Relaxed crystal structures

Cr(BF4)F (C2), relaxed in r2SCAN+U:
{"group": "C2", "cell": {"a": 9.114, "b": 3.891, "c": 6.234, "beta": 131.39}, "sites": [["Cr", "2a", 0, 0, 0], ["B", "2b", 0, 0.2244, 0.5], ["F", "2a", 0, 0.4985, 0], ["F", "4c", 0.0589, 0.0084, 0.73], ["F", "4c", 0.1579, 0.4203, 0.5887]]}

K2MgCrF6 (P4/mmm), relaxed in PBE+U:
{"group": "P4/mmm", "cell": {"a": 4.058, "c": 8.751}, "sites": [["K", "2h", 0.5, 0.5, 0.2674], ["Cr", "1a", 0, 0, 0], ["Mg", "1b", 0, 0, 0.5], ["F", "2f", 0, 0.5, 0], ["F", "2e", 0, 0.5, 0.5], ["F", "2g", 0, 0, 0.2699]]}
